Relaxed crystal structures

BiAs2S4 (P1), relaxed in r2SCAN+rVV10:
{"group": "P1", "cell": {"a": 7.033, "b": 7.358, "c": 7.817, "alpha": 98.87, "beta": 109.88, "gamma": 108.39}, "sites": [["Bi", "1a", 0, 0, 0], ["Bi", "1a", 0.2053, 0.4585, 0.7309], ["As", "1a", 0.1472, 0.7736, 0.4078], ["As", "1a", 0.626, 0.3143, 0.3332], ["As", "1a", 0.6443, 0.2437, 0.8476], ["As", "1a", 0.6498, 0.6596, 0.4596], ["S", "1a", 0.2532, 0.7986, 0.1764], ["S", "1a", 0.3595, 0.2219, 0.5792], ["S", "1a", 0.3915, 0.2979, 0.0425], ["S", "1a", 0.5547, 0.9369, 0.8821], ["S", "1a", 0.8205, 0.8031, 0.2839], ["S", "1a", 0.863, 0.1572, 0.693], ["S", "1a", 0.9212, 0.6924, 0.7318], ["S", "1a", 0.9773, 0.4051, 0.3378]]}
